Relaxed structures: Cmce Ba5Sb4(100) on Pa-3 RuTe2(100)

1 cell of Ba5Sb4(100) on 2 of RuTe2(100), with [001] along [011]; the film is strained by +0.1% and −0.4% in the plane and +0.1% along its normal. The learned potential PET-MAD placed the film on the substrate, for up to three pairs of terminations. DFT then relaxed up to 6 Å on each side of the interface, with the rest of the substrate held and the rest of the film rigid, and the same atoms of each slab alone.

The interface (30 Ba, 28 Ru, 24 Sb and 56 Te atoms), relaxed in r2SCAN+rVV10:
138
Lattice="6.4169 6.4169 0 -6.4169 6.4169 0 0 0 60.48" pbc="T T F"
Te -0.855 2.361 6.531
Te -2.363 5.566 6.529
Te 4.054 5.566 6.529
Te -0.855 8.778 6.531
Ru -3.142 3.271 7.499
Ru -0.075 6.483 7.499
Ru 6.342 6.483 7.499
Ru -3.142 9.688 7.499
Te 0.813 4.051 8.076
Te -4.026 7.256 8.081
Te 2.391 7.256 8.081
Te 0.813 10.468 8.076
Te -0.832 0.839 9.768
Te -2.379 4.048 9.767
Te 4.038 4.048 9.767
Te -0.833 7.256 9.768
Ru -0.006 3.206 10.555
Ru -3.203 6.415 10.555
Ru 3.214 6.415 10.555
Ru -0.006 9.622 10.555
Te 2.395 2.395 11.369
Te -5.603 5.603 11.369
Te 0.814 5.603 11.369
Te 2.395 8.812 11.369
Te -0.814 2.395 12.949
Te -2.395 5.603 12.949
Te 4.022 5.603 12.949
Te -0.814 8.811 12.949
Ru 0 0 13.763
Ru -3.208 3.208 13.763
Ru 3.208 3.208 13.763
Ru 0 6.417 13.763
Te 0.814 4.022 14.577
Te -4.022 7.231 14.577
Te 2.395 7.231 14.577
Te 0.814 10.439 14.577
Te -0.814 0.814 16.158
Te -2.395 4.022 16.158
Te 4.022 4.022 16.158
Te -0.814 7.231 16.158
Ru 0 3.208 16.972
Ru -3.208 6.417 16.972
Ru 3.208 6.417 16.972
Ru 0 9.625 16.972
Te 2.395 2.395 17.785
Te -5.603 5.603 17.785
Te 0.814 5.603 17.785
Te 2.395 8.812 17.785
Te -0.814 2.395 19.366
Te -2.395 5.603 19.366
Te 4.022 5.603 19.366
Te -0.814 8.811 19.366
Ru 0 0 20.18
Ru -3.208 3.208 20.18
Ru 3.208 3.208 20.18
Ru 0 6.417 20.18
Te 0.814 4.022 20.994
Te -4.022 7.231 20.994
Te 2.395 7.231 20.994
Te 0.814 10.439 20.994
Te -0.804 0.81 22.587
Te -2.384 4.031 22.569
Te -0.814 7.239 22.576
Te -2.382 10.45 22.563
Ru 0.006 3.207 23.401
Ru -3.21 6.415 23.392
Ru 3.215 6.418 23.383
Ru 0.007 9.636 23.419
Te -4.029 8.788 24.13
Te -5.603 5.613 24.245
Te 0.801 5.619 24.196
Te 2.396 8.809 24.162
Te -0.839 2.384 25.827
Te -2.407 5.618 25.829
Te 4.044 5.607 25.804
Te -0.848 8.802 25.816
Ru 3.164 3.227 26.409
Ru 3.178 9.623 26.438
Ru -0.033 6.424 26.564
Ru 6.392 6.417 26.649
Te 2.317 7.319 27.223
Te 0.888 4.12 27.34
Te -4.095 7.387 27.331
Te 0.901 10.493 27.478
Sb -0.983 6.711 29.235
Sb 5.386 6.897 29.242
Ba -2.111 9.993 29.382
Ba -4.292 5.843 30.282
Ba 2.116 7.804 30.387
Ba -0.204 3.596 30.454
Ba 5.339 6.719 32.703
Ba -1.075 6.911 32.713
Sb -4.228 8.591 32.69
Sb -2.828 3.624 32.819
Sb 2.151 5.058 32.757
Sb 0.7 10.047 32.778
Ba 0 3.644 35.337
Ba -4.287 5.772 35.341
Ba 2.184 7.878 35.342
Ba -2.104 9.999 35.34
Sb -1.052 6.823 36.279
Sb 5.368 6.823 36.276
Sb 2.155 3.611 38.103
Sb 2.156 10.028 38.113
Ba -1.076 2.563 39.048
Ba 1.103 6.788 39.045
Ba -3.211 6.85 39.045
Ba -1.03 11.084 39.044
Sb -1.043 5.373 41.65
Sb 0.398 0.416 41.654
Ba 2.157 3.61 41.652
Sb 3.914 6.811 41.653
Sb -1.064 8.269 41.65
Ba 2.155 10.033 41.652
Ba -1.079 2.563 44.26
Ba 1.105 6.79 44.26
Ba -3.208 6.852 44.257
Ba -1.024 11.086 44.261
Sb 2.157 3.615 45.198
Sb 2.16 10.032 45.195
Sb -1.053 6.82 47.022
Sb 5.364 6.82 47.032
Ba -0.002 3.642 47.964
Ba -4.284 5.771 47.967
Ba 2.179 7.875 47.964
Ba -2.105 9.996 47.965
Ba -1.052 6.818 50.512
Ba 5.36 6.822 50.513
Sb 2.157 2.17 50.602
Sb -2.818 3.612 50.605
Sb 2.156 5.054 50.603
Sb 0.716 10.034 50.607
Ba -0.222 3.613 53.104
Ba -4.264 5.989 53.113
Ba 2.153 7.659 53.109
Ba -1.885 10.031 53.108
Sb -1.054 6.824 54.002
Sb 5.364 6.822 54.007

The strained slab of Cmce Ba5Sb4(100) alone (30 Ba and 24 Sb atoms), relaxed in r2SCAN+rVV10:
54
Lattice="6.4169 6.4169 0 -6.4169 6.4169 0 0 0 38.4" pbc="T T F"
Sb -1.047 6.831 6.882
Sb 5.37 6.831 6.882
Ba -0.177 3.623 7.693
Ba -4.256 5.961 7.691
Ba 2.162 7.701 7.692
Ba -1.915 10.039 7.693
Sb 2.163 2.183 10.248
Sb -2.816 3.622 10.249
Sb 2.162 5.06 10.248
Sb 0.724 10.04 10.248
Ba -1.046 6.83 10.319
Ba 5.37 6.83 10.319
Ba 0.005 3.651 12.885
Ba -4.282 5.779 12.889
Ba 2.19 7.885 12.89
Ba -2.098 10.006 12.888
Sb -1.046 6.831 13.827
Sb 5.373 6.83 13.824
Sb 2.16 3.618 15.651
Sb 2.161 10.035 15.661
Ba -1.071 2.57 16.596
Ba 1.108 6.795 16.593
Ba -3.205 6.858 16.593
Ba -1.025 11.091 16.592
Sb 0.403 0.424 19.202
Ba 2.162 3.617 19.2
Sb -1.038 5.38 19.198
Sb 3.919 6.818 19.201
Sb -1.059 8.276 19.198
Ba 2.16 10.04 19.2
Ba -1.074 2.571 21.808
Ba 1.11 6.798 21.808
Ba -3.203 6.86 21.805
Ba -1.019 11.094 21.809
Sb 2.162 3.622 22.746
Sb 2.165 10.039 22.743
Sb -1.048 6.827 24.57
Sb 5.369 6.827 24.58
Ba 0.003 3.649 25.512
Ba -4.279 5.779 25.515
Ba 2.184 7.883 25.512
Ba -2.1 10.004 25.513
Sb 2.163 2.178 28.15
Ba -1.047 6.825 28.06
Ba 5.365 6.829 28.061
Sb -2.813 3.619 28.153
Sb 2.161 5.062 28.151
Sb 0.721 10.041 28.155
Ba -0.217 3.62 30.652
Ba -4.259 5.996 30.66
Ba 2.158 7.666 30.657
Ba -1.88 10.038 30.656
Sb -1.049 6.831 31.55
Sb 5.369 6.83 31.555
